Relaxed surfaces of In5Sn2Bi5 (C2/m)

Miller indices refer to the conventional cell with roughly a = 11.8 Å, b = 5.5 Å, c = 11.9 Å, beta = 112.2°. A slab's termination, or an adsorbate's site, needn't be the most stable one. Unless it was free, the lattice is the bulk crystal's, which may come from another functional.

A (20-1) slab (20 Bi, 20 In and 8 Sn atoms), relaxed in RPBE with the first 26 atoms held:
48
Lattice="11.241 0 0 2.8103 11.2601 0 0 0 26.3553" pbc="T T F"
In 0 0 10.204
In 5.621 0 10.204
In 2.81 5.051 10.863
In 8.431 5.051 10.863
Sn 5.621 9.221 11.028
Sn 11.241 9.221 11.028
In 5.621 3.066 11.632
In 11.241 3.066 11.632
Bi 2.81 8.081 12.231
Bi 8.431 8.081 12.231
Bi 2.81 0.91 12.396
Bi 8.431 0.91 12.396
Bi 5.621 6.037 13.178
Bi 11.241 6.037 13.178
Bi 2.81 11.164 13.96
Bi 8.431 11.164 13.96
Bi 2.81 3.994 14.124
Bi 8.431 3.994 14.124
In 5.621 9.008 14.724
In 11.241 9.008 14.724
Sn 5.621 2.853 15.327
Sn 11.241 2.853 15.327
In 2.81 7.024 15.492
In 8.431 7.024 15.492
In 2.81 0.814 16.151
In 8.431 0.814 16.151
Bi 2.204 5.532 7.421
Bi 11.474 9.896 8.085
Bi 5.721 9.984 8.093
Bi 11.215 3.045 8.367
Bi 4.595 3.853 8.371
In 2.977 8.32 8.684
In 8.601 8.162 8.806
Sn 8.48 1.537 9.269
Sn 2.614 1.611 9.266
In 11.162 6.082 9.579
In 5.857 6.41 9.693
In 11.004 5.665 16.662
In 5.699 5.992 16.777
Sn 3.006 10.464 17.089
Sn 8.382 10.537 17.086
In 8.261 3.912 17.549
In 2.643 3.754 17.671
Bi 12.267 8.221 17.984
Bi 5.647 9.03 17.988
Bi 11.14 2.09 18.262
Bi 5.388 2.178 18.27
Bi 3.417 6.542 18.935

A (20-1) slab (20 Bi, 20 In and 8 Sn atoms), relaxed in RPBE with the first 35 atoms held:
48
Lattice="11.241 0 0 2.8103 11.2601 0 0 0 26.3553" pbc="T T F"
Bi 2.204 5.532 6.171
Bi 11.474 9.896 6.835
Bi 5.721 9.984 6.843
Bi 11.215 3.045 7.117
Bi 4.595 3.853 7.121
In 2.977 8.32 7.434
In 8.601 8.162 7.556
Sn 8.48 1.537 8.019
Sn 2.614 1.611 8.016
In 11.162 6.082 8.329
In 5.857 6.41 8.443
In 0 0 8.954
In 5.621 0 8.954
In 2.81 5.051 9.613
In 8.431 5.051 9.613
Sn 5.621 9.221 9.778
Sn 11.241 9.221 9.778
In 5.621 3.066 10.382
In 11.241 3.066 10.382
Bi 2.81 8.081 10.981
Bi 8.431 8.081 10.981
Bi 2.81 0.91 11.146
Bi 8.431 0.91 11.146
Bi 5.621 6.037 11.928
Bi 11.241 6.037 11.928
Bi 2.81 11.164 12.71
Bi 8.431 11.164 12.71
Bi 2.81 3.994 12.874
Bi 8.431 3.994 12.874
In 5.621 9.008 13.474
In 11.241 9.008 13.474
Sn 5.621 2.853 14.077
Sn 11.241 2.853 14.077
In 2.81 7.024 14.242
In 8.431 7.024 14.242
In 8.506 0.883 14.925
In 2.889 0.977 14.996
In 11.046 5.698 15.423
In 5.704 5.992 15.516
Sn 3.093 10.498 15.826
Sn 8.47 10.668 15.851
In 8.307 3.971 16.301
In 2.651 3.92 16.434
Bi 12.299 8.302 16.718
Bi 5.712 9.061 16.731
Bi 11.161 2.103 17.013
Bi 5.431 2.296 17.045
Bi 3.501 6.733 17.726

A (20-1) slab with O added as an adsorbate (20 Bi, 20 In, 1 O and 8 Sn atoms), relaxed in RPBE with the first 35 atoms held:
49
Lattice="11.241 0 0 2.8103 11.2601 0 0 0 26.3553" pbc="T T F"
Bi 2.204 5.532 6.171
Bi 11.474 9.896 6.835
Bi 5.721 9.984 6.843
Bi 11.215 3.045 7.117
Bi 4.595 3.853 7.121
In 2.977 8.32 7.434
In 8.601 8.162 7.556
Sn 8.48 1.537 8.019
Sn 2.614 1.611 8.016
In 11.162 6.082 8.329
In 5.857 6.41 8.443
In 0 0 8.954
In 5.621 0 8.954
In 2.81 5.051 9.613
In 8.431 5.051 9.613
Sn 5.621 9.221 9.778
Sn 11.241 9.221 9.778
In 5.621 3.066 10.382
In 11.241 3.066 10.382
Bi 2.81 8.081 10.981
Bi 8.431 8.081 10.981
Bi 2.81 0.91 11.146
Bi 8.431 0.91 11.146
Bi 5.621 6.037 11.928
Bi 11.241 6.037 11.928
Bi 2.81 11.164 12.71
Bi 8.431 11.164 12.71
Bi 2.81 3.994 12.874
Bi 8.431 3.994 12.874
In 5.621 9.008 13.474
In 11.241 9.008 13.474
Sn 5.621 2.853 14.077
Sn 11.241 2.853 14.077
In 2.81 7.024 14.242
In 8.431 7.024 14.242
In 2.878 0.887 14.988
In 8.56 0.937 15.021
In 11.057 5.674 15.381
In 5.755 5.845 15.518
O 10.68 10.14 15.497
Sn 3.063 10.314 15.824
Sn 8.589 10.253 15.775
In 2.853 3.828 16.422
In 8.363 3.85 16.423
Bi 5.576 8.819 16.821
Bi 12.35 8.163 16.874
Bi 5.538 1.976 16.967
Bi 11.35 1.956 16.977
Bi 3.576 6.619 17.863

A (20-1) slab with O added as an adsorbate (20 Bi, 20 In, 1 O and 8 Sn atoms), relaxed in RPBE with the first 35 atoms held:
49
Lattice="11.241 0 0 2.8103 11.2601 0 0 0 26.3553" pbc="T T F"
Bi 2.204 5.532 6.171
Bi 11.474 9.896 6.835
Bi 5.721 9.984 6.843
Bi 11.215 3.045 7.117
Bi 4.595 3.853 7.121
In 2.977 8.32 7.434
In 8.601 8.162 7.556
Sn 8.48 1.537 8.019
Sn 2.614 1.611 8.016
In 11.162 6.082 8.329
In 5.857 6.41 8.443
In 0 0 8.954
In 5.621 0 8.954
In 2.81 5.051 9.613
In 8.431 5.051 9.613
Sn 5.621 9.221 9.778
Sn 11.241 9.221 9.778
In 5.621 3.066 10.382
In 11.241 3.066 10.382
Bi 2.81 8.081 10.981
Bi 8.431 8.081 10.981
Bi 2.81 0.91 11.146
Bi 8.431 0.91 11.146
Bi 5.621 6.037 11.928
Bi 11.241 6.037 11.928
Bi 2.81 11.164 12.71
Bi 8.431 11.164 12.71
Bi 2.81 3.994 12.874
Bi 8.431 3.994 12.874
In 5.621 9.008 13.474
In 11.241 9.008 13.474
Sn 5.621 2.853 14.077
Sn 11.241 2.853 14.077
In 2.81 7.024 14.242
In 8.431 7.024 14.242
In 8.515 0.881 14.92
In 3.026 0.839 14.963
O 6.446 7.748 15.317
In 11.052 5.727 15.412
In 5.576 5.651 15.586
Sn 3.176 10.334 15.765
Sn 8.687 10.425 15.807
In 8.282 3.921 16.347
In 2.628 3.686 16.55
Bi 12.186 8.397 16.708
Bi 11.143 1.928 16.973
Bi 5.522 2.017 17.008
Bi 5.788 9.026 17.019
Bi 3.439 6.738 17.635

A (20-1) slab with CO added as an adsorbate (20 Bi, 1 C, 20 In, 1 O and 8 Sn atoms), relaxed in RPBE with the first 35 atoms held:
50
Lattice="11.241 0 0 2.8103 11.2601 0 0 0 26.3553" pbc="T T F"
Bi 2.204 5.532 6.171
Bi 11.474 9.896 6.835
Bi 5.721 9.984 6.843
Bi 11.215 3.045 7.117
Bi 4.595 3.853 7.121
In 2.977 8.32 7.434
In 8.601 8.162 7.556
Sn 8.48 1.537 8.019
Sn 2.614 1.611 8.016
In 11.162 6.082 8.329
In 5.857 6.41 8.443
In 0 0 8.954
In 5.621 0 8.954
In 2.81 5.051 9.613
In 8.431 5.051 9.613
Sn 5.621 9.221 9.778
Sn 11.241 9.221 9.778
In 5.621 3.066 10.382
In 11.241 3.066 10.382
Bi 2.81 8.081 10.981
Bi 8.431 8.081 10.981
Bi 2.81 0.91 11.146
Bi 8.431 0.91 11.146
Bi 5.621 6.037 11.928
Bi 11.241 6.037 11.928
Bi 2.81 11.164 12.71
Bi 8.431 11.164 12.71
Bi 2.81 3.994 12.874
Bi 8.431 3.994 12.874
In 5.621 9.008 13.474
In 11.241 9.008 13.474
Sn 5.621 2.853 14.077
Sn 11.241 2.853 14.077
In 2.81 7.024 14.242
In 8.431 7.024 14.242
In 8.48 0.866 14.911
In 2.918 0.923 14.958
In 11.057 5.691 15.412
In 5.707 5.967 15.546
Sn 3.105 10.451 15.816
Sn 8.485 10.5 15.82
In 8.292 3.956 16.327
In 2.649 3.768 16.531
Bi 12.309 8.278 16.739
Bi 5.715 9.025 16.744
Bi 11.127 2.055 16.999
Bi 5.466 2.152 17.021
Bi 3.46 6.604 17.696
O 8.37 0.388 20.764
C 10.898 10.546 20.829

A (20-1) slab (20 Bi, 20 In and 8 Sn atoms), relaxed in RPBE with the first 35 atoms held:
48
Lattice="11.241 0 0 2.8103 11.2601 0 0 0 26.3553" pbc="T T F"
Bi 2.204 5.532 6.171
Bi 11.474 9.896 6.835
Bi 5.721 9.984 6.843
Bi 11.215 3.045 7.117
Bi 4.595 3.853 7.121
In 2.977 8.32 7.434
In 8.601 8.162 7.556
Sn 8.48 1.537 8.019
Sn 2.614 1.611 8.016
In 11.162 6.082 8.329
In 5.857 6.41 8.443
In 0 0 8.954
In 5.621 0 8.954
In 2.81 5.051 9.613
In 8.431 5.051 9.613
Sn 5.621 9.221 9.778
Sn 11.241 9.221 9.778
In 5.621 3.066 10.382
In 11.241 3.066 10.382
Bi 2.81 8.081 10.981
Bi 8.431 8.081 10.981
Bi 2.81 0.91 11.146
Bi 8.431 0.91 11.146
Bi 5.621 6.037 11.928
Bi 11.241 6.037 11.928
Bi 2.81 11.164 12.71
Bi 8.431 11.164 12.71
Bi 2.81 3.994 12.874
Bi 8.431 3.994 12.874
In 5.621 9.008 13.474
In 11.241 9.008 13.474
Sn 5.621 2.853 14.077
Sn 11.241 2.853 14.077
In 2.81 7.024 14.242
In 8.431 7.024 14.242
In 8.48 0.866 14.911
In 2.918 0.923 14.958
In 11.057 5.691 15.412
In 5.707 5.967 15.546
Sn 3.105 10.451 15.816
Sn 8.485 10.5 15.82
In 8.292 3.956 16.327
In 2.649 3.768 16.531
Bi 12.309 8.278 16.739
Bi 5.715 9.025 16.744
Bi 11.127 2.055 16.999
Bi 5.466 2.152 17.021
Bi 3.46 6.604 17.696

A (20-1) slab (15 Bi, 15 In and 6 Sn atoms), relaxed in r2SCAN+rVV10 with the first 14 atoms held:
36
Lattice="5.4392 0 0 2.7196 10.788 0 0 0 31.3197" pbc="T T F"
Bi 5.439 5.775 12.298
Bi 2.72 3.762 13.126
Bi 2.72 10.738 13.15
In 5.439 8.583 13.939
Sn 5.439 2.86 14.469
In 2.72 6.616 14.608
In 2.72 0.762 15.246
In 5.439 5.696 15.884
Sn 2.72 9.452 16.022
In 2.72 3.729 16.553
Bi 5.439 1.574 17.341
Bi 5.439 8.55 17.365
Bi 2.72 6.537 18.194
Bi 2.72 0.712 19.046
Bi 5.433 9.732 7.361
Bi 5.423 3.224 7.489
In 2.72 7.655 8.068
Sn 2.7 1.945 8.192
In 5.431 0.009 8.949
In 5.435 5.98 8.907
In 2.712 4.962 10.097
Sn 5.434 8.968 10.226
In 5.427 2.853 10.581
Bi 2.704 1.162 11.166
Bi 2.713 8.021 11.367
Bi 5.469 4.439 19.072
In 2.706 9.231 19.761
In 5.422 7.278 20.417
Sn 2.737 3.605 20.535
In 5.438 1.39 20.86
Sn 5.416 10.307 21.939
In 2.711 6.274 21.967
Bi 2.692 9.227 22.876
In 5.426 3.533 23.024
Bi 2.704 2.231 23.325
Bi 5.435 6.413 23.445

A (100) slab (15 Bi, 15 In and 6 Sn atoms), relaxed in r2SCAN+rVV10 with the first 12 atoms held:
36
Lattice="5.4392 0 0 0 11.6312 0 0 0 29.0418" pbc="T T F"
Sn 2.72 4.765 12.699
Bi 0 10.628 12.786
Bi 2.72 1.152 13.092
In 0 6.967 13.092
Bi 0 3.307 13.398
Sn 2.72 9.169 13.486
Bi 2.72 6.604 15.31
In 0 0.706 15.51
In 0 8.862 15.723
In 2.72 2.74 15.931
In 2.72 10.897 16.143
Bi 0 4.998 16.343
Bi 2.72 0.92 7.037
Sn 0 7.44 6.967
In 2.72 9.292 7.422
Bi 0 4.029 7.807
Bi 2.72 5.825 7.866
Sn 0 0.242 8.26
In 2.72 2.865 9.477
Bi 0 9.091 9.573
In 2.72 11.057 10.267
In 0 5.276 10.524
Bi 2.72 7.151 10.71
In 0 1.757 10.8
Sn 0 2.687 18.445
Bi 2.72 8.484 18.444
Bi 0 10.441 18.536
In 2.72 4.75 18.699
Bi 2.72 1.117 18.927
Sn 0 6.652 19.013
Bi 0 4.323 21.095
In 2.72 10.268 21.204
In 2.72 6.82 21.277
In 0 0.496 21.421
In 0 8.788 21.352
Bi 2.72 2.534 21.626

A (10-1) slab (15 Bi, 15 In and 6 Sn atoms), relaxed in r2SCAN+rVV10 with the first 12 atoms held:
36
Lattice="5.4392 0 0 0 12.9679 0 0 0 27.62" pbc="T T F"
In 2.72 4.685 12.135
Sn 2.72 1.515 12.164
Bi 2.72 7.9 12.157
Bi 2.72 11.292 12.312
In 0 3.237 13.625
In 0 0 13.81
Bi 0 6.484 13.81
In 0 9.731 13.995
Bi 2.72 1.676 15.308
Bi 2.72 5.068 15.463
In 2.72 8.283 15.485
Sn 2.72 11.453 15.456
Bi 0 4.803 7.203
Bi 0 8.101 7.408
Sn 0 11.416 7.389
In 0 1.662 7.572
In 2.72 10.735 8.555
Bi 2.72 4.492 8.816
In 2.72 7.573 8.794
In 2.72 1.001 8.856
In 0 5.093 10.526
Sn 0 8.268 10.498
Bi 0 11.394 10.456
Bi 0 1.882 10.722
Bi 0 11.086 16.898
Sn 0 4.7 17.122
In 0 7.875 17.094
Bi 0 1.573 17.164
In 2.72 5.395 18.826
Bi 2.72 8.475 18.804
In 2.72 11.967 18.764
In 2.72 2.232 19.065
In 0 11.306 20.048
Sn 0 1.552 20.231
Bi 0 4.867 20.212
Bi 0 8.165 20.417

A (101) slab (20 Bi, 20 In and 8 Sn atoms), relaxed in r2SCAN+rVV10 with the first 20 atoms held:
48
Lattice="5.4392 0 0 0 19.6254 0 0 0 27.4242" pbc="T T F"
Bi 2.72 11.121 11.926
Sn 2.72 1.298 12.025
In 0 6.236 11.953
Bi 0 15.868 12.073
Bi 2.72 17.778 12.11
In 2.72 7.785 12.23
Sn 0 12.722 12.158
Bi 0 2.899 12.257
Bi 2.72 4.518 13.712
In 0 9.24 13.713
In 2.72 14.331 13.712
In 0 19.422 13.711
In 2.72 1.252 15.194
Bi 0 6.137 15.167
Bi 2.72 10.884 15.314
Sn 0 15.94 15.266
Sn 2.72 7.738 15.399
Bi 0 12.794 15.351
In 0 2.801 15.471
Bi 2.72 17.541 15.498
In 2.72 5.414 7.417
In 0 18.967 7.494
In 2.72 11.386 8.779
Bi 2.72 1.214 8.922
Sn 0 6.008 8.918
Bi 2.72 8.297 8.938
Bi 0 15.885 8.881
Sn 2.72 17.567 9.026
Bi 0 2.896 9.128
In 0 12.562 9.093
Bi 0 9.343 10.254
In 2.72 14.321 10.329
In 2.72 5.01 10.52
In 0 19.119 10.605
In 0 9.414 16.85
In 2.72 14.221 16.87
In 2.72 4.595 17.086
Bi 0 18.811 17.249
Bi 2.72 1.406 18.302
Bi 0 5.837 18.345
Sn 2.72 11.102 18.338
Sn 0 2.831 18.411
In 0 15.848 18.379
Bi 2.72 8.044 18.626
In 2.72 17.983 18.63
Bi 0 12.399 18.839
Bi 2.72 15.257 19.744
In 0 9.382 20.013

A (112) slab (20 Bi, 20 In and 8 Sn atoms), relaxed in r2SCAN+rVV10 with the first 18 atoms held:
48
Lattice="6.5376 0 0 -0.3764 15.9211 0 0 0 27.5676" pbc="T T F"
In 0.488 8.674 11.354
In -0.269 12.001 11.623
Bi 3.574 10.037 11.953
Bi 2.955 13.455 12.216
Bi 2.713 0.952 12.478
In 6.18 14.909 12.809
In 5.8 2.315 13.077
Bi 5.128 5.806 13.223
Sn 2.688 3.875 13.69
In 2.012 7.326 13.878
Sn 1.337 10.777 14.066
Bi 5.434 8.845 14.532
In 4.763 12.337 14.678
In 4.006 15.664 14.947
Bi 1.312 13.7 15.277
Bi 1.069 1.197 15.54
Bi 0.451 4.615 15.802
In 4.294 2.651 16.133
Sn 6.28 3.235 7.329
In -0.078 15.808 7.623
Bi 3.698 1.617 7.891
In 2.73 4.634 7.939
In 2.104 7.728 8.15
Bi 5.841 6.097 8.447
In 3.9 10.259 8.84
Bi 0.554 10.53 8.917
In 1.373 13.585 9.301
Bi 4.513 13.49 9.401
Bi 1.081 2.087 9.85
Sn 4.992 0.443 10.411
In 4.663 3.778 10.455
Sn 4.02 7.232 10.651
Bi 1.394 5.554 10.904
In 3.597 6.019 16.375
Bi 2.608 9.323 16.914
Sn 0.077 7.46 17.045
In 5.972 10.866 17.265
Sn 5.557 14.171 17.419
Bi 2.921 12.576 17.949
In 2.829 0.626 18.301
Bi 6.126 1.133 18.32
Bi 3.359 3.972 18.737
In -0.035 4.308 18.903
Bi 4.695 8.426 19.236
In 1.891 6.738 19.49
In 1.24 9.852 19.895
Bi 0.415 12.953 19.854
Sn 4.406 11.275 20.295

A (001) slab (5 Bi, 5 In and 2 Sn atoms), relaxed in r2SCAN+rVV10 with the first 5 atoms held:
12
Lattice="5.4392 0 0 -2.7196 5.9451 0 0 0 23.5947" pbc="T T F"
Bi 2.72 4.228 9.87
In 0 1.676 10.343
Sn 0 5.444 10.938
Bi 2.72 2.182 12.581
In 0 0 13.118
In 2.72 5.651 7.054
Bi 0 2.98 7.687
In 2.72 1.125 8.152
Bi 0 3.835 14.189
Sn 2.72 0.785 15.294
In 2.72 4.377 16.036
Bi 0 1.681 16.491

A (11-1) slab (15 Bi, 15 In and 6 Sn atoms), relaxed in r2SCAN+rVV10 with the first 12 atoms held:
36
Lattice="6.5376 0 0 -0.1261 11.1248 0 0 0 27.2541" pbc="T T F"
Bi 1.562 2.927 11.998
In 6.431 5.676 11.987
Sn 4.824 8.408 12.001
Bi 3.422 0.087 12.073
Bi 0.727 9.683 13.525
Sn 5.862 1.362 13.597
In 4.256 4.094 13.611
Bi 2.587 6.842 13.601
In 5.673 6.91 15.088
Bi 0.943 4.207 15.178
In 4.149 9.769 15.178
In 2.75 1.504 15.267
Bi 4.059 4.45 7.16
Bi 5.699 1.541 7.303
Sn 0.638 9.89 7.335
In 2.377 7.211 7.567
Sn 1.758 2.815 8.572
In 0.11 5.441 8.716
Bi 3.206 0.035 8.763
Bi 5.077 8.235 8.877
In 5.496 2.049 10.347
Bi 3.926 4.682 10.253
In 0.298 10.515 10.392
In 1.796 7.685 10.571
Sn 2.605 7.37 16.649
Bi 5.6 1.728 16.687
In 3.98 4.496 16.661
Bi 1.052 10.089 16.773
Bi 0.127 5.829 18.155
Bi 4.948 8.826 18.393
In 1.612 3.036 18.488
Sn 3.385 0.366 18.648
Bi 4.255 4.264 19.692
In 2.766 6.853 19.705
In 6.184 1.024 19.874
In 1.253 9.45 19.955

A (311) slab (25 Bi, 25 In and 10 Sn atoms), relaxed in r2SCAN+rVV10 with the first 20 atoms held:
60
Lattice="10.095 0 0 -1.709 12.7259 0 0 0 29.4357" pbc="T T F"
Bi 1.694 8.309 12.452
Sn 6.403 11.591 12.532
In 2.676 2.039 12.6
Bi 7.294 5.191 12.616
Bi 6.63 1.162 14.127
In 1.154 4.313 14.143
Sn 5.812 7.487 14.211
Bi 0.426 10.769 14.291
Bi 4.764 4.043 14.718
In -0.802 7.073 14.666
In 3.91 10.406 14.718
In 0.235 1.014 14.769
Bi 7.393 10.043 15.145
Sn 3.716 0.6 15.225
In 8.375 3.774 15.293
Bi 2.898 6.925 15.309
Bi 2.234 2.896 16.82
In 6.853 6.048 16.836
Sn 1.416 9.221 16.904
Bi 6.126 12.504 16.984
Bi 5.689 1.859 8.047
Bi -1.025 7.87 8.726
In 0.314 0.98 8.783
In 8.135 3.705 8.984
Sn 4.232 4.395 9.034
In 2.82 7.28 9.432
In 7.205 10.282 9.408
Bi 3.381 0.236 9.456
In 7.545 0.253 9.803
Bi 6.429 6.374 9.85
Sn 1.024 9.901 9.861
Bi 1.324 3.679 10.141
Sn -0.125 6.199 11.148
In 5.47 2.543 11.286
Bi 5.02 8.958 11.452
Bi -0.792 11.922 11.478
Bi 8.911 2.351 11.763
In 3.551 5.339 12.004
In 8.328 8.813 12.054
In 3.045 11.903 12.069
In 5.977 2.748 17.431
In 4.775 8.91 17.367
In -0.508 12 17.382
Bi 0.618 5.736 17.673
Bi 8.611 8.891 17.957
Bi 2.8 11.854 17.983
In 4.058 5.544 18.15
Sn 9.654 1.888 18.287
Bi 8.204 4.408 19.294
Bi 3.1 1.713 19.586
In 1.983 7.834 19.633
Sn 6.795 10.912 19.575
In 6.708 0.806 20.004
Bi 6.147 7.851 19.98
In 0.615 10.531 20.027
Sn 5.297 3.692 20.401
In 1.394 4.382 20.452
Bi 0.459 0.217 20.71
In -0.881 7.107 20.653
Bi 3.839 6.228 21.389

A (111) slab (15 Bi, 15 In and 6 Sn atoms), relaxed in r2SCAN+rVV10 with the first 14 atoms held:
36
Lattice="6.5376 0 0 -4.6514 12.7008 0 0 0 26.9599" pbc="T T F"
In 4.275 2.665 11.397
Bi -1.32 9.016 11.397
In 1.905 10.264 12.349
Bi 1.159 3.961 12.426
Sn 3.6 5.947 12.481
Bi -1.938 12.246 12.545
In 5.8 0.704 13.479
In 0.488 7.292 13.481
Bi -2.963 8.451 14.415
Sn 2.688 2.049 14.479
Bi -1.409 4.036 14.534
In -0.269 10.433 14.61
In 2.012 5.331 15.563
Bi -3.582 11.681 15.563
In -0.034 0.097 7.434
Sn -0.437 3.137 8.233
Bi 3.399 1.557 8.4
In -2.384 7.63 8.535
Bi 0.113 9.677 8.618
In 2.52 4.689 9.262
In -3.204 10.671 9.252
Bi -0.757 5.49 10.154
Sn 0.174 12.235 10.256
Bi 0.846 1.373 10.406
In 1.742 7.729 10.45
In 4.304 0.123 16.308
Bi -0.762 6.745 16.718
Bi 0.618 2.435 16.886
Sn 2.022 8.07 17.141
In 3.643 3.557 17.47
In -1.572 9.849 17.595
Bi 1.525 10.836 18.279
In 1.853 0.223 18.655
Sn 0.637 4.895 18.729
Bi 4.675 1.232 19.029
Bi 3.476 6.187 18.966

A (110) slab (15 Bi, 15 In and 6 Sn atoms), relaxed in r2SCAN+rVV10 with the first 15 atoms held:
36
Lattice="6.5376 0 0 -2.3887 10.866 0 0 0 29.3431" pbc="T T F"
Bi 0.324 8.408 12.1
In 4.275 0.864 12.236
Bi -0.701 4.186 12.373
In 1.993 5.941 13.313
In 3.411 9.12 13.408
Bi 1.159 1.665 13.684
Sn 3.6 3.479 14.496
Bi -1.32 6.729 14.672
Sn 0.299 9.979 14.847
Bi 5.128 0.926 15.659
In 0.488 4.338 15.935
In 1.905 7.516 16.03
Bi -1.938 9.272 16.97
In 2.012 1.728 17.107
Bi 3.574 5.05 17.243
Bi 2.502 7.537 7.2
In 0.828 0.967 7.87
In -1.214 8.756 7.991
In 3.988 5.408 8.685
Bi 3.68 1.057 9.203
Sn -0.586 3.206 9.352
Bi 0.451 6.479 9.366
Sn 2.526 9.116 9.809
In 2.277 3.732 10.804
Bi -1.512 10.752 10.896
In 4.124 6.738 11.352
In -0.312 6.689 17.936
In 1.395 9.805 18.314
Bi 5.228 2.498 18.714
Sn 1.189 4.362 19.519
Sn 0.952 0.162 19.581
Bi 2.996 7.261 19.82
In -0.632 8.234 20.505
Bi 2.967 2.248 20.795
In 4.65 4.977 21.226
Bi 1.018 6.14 21.974
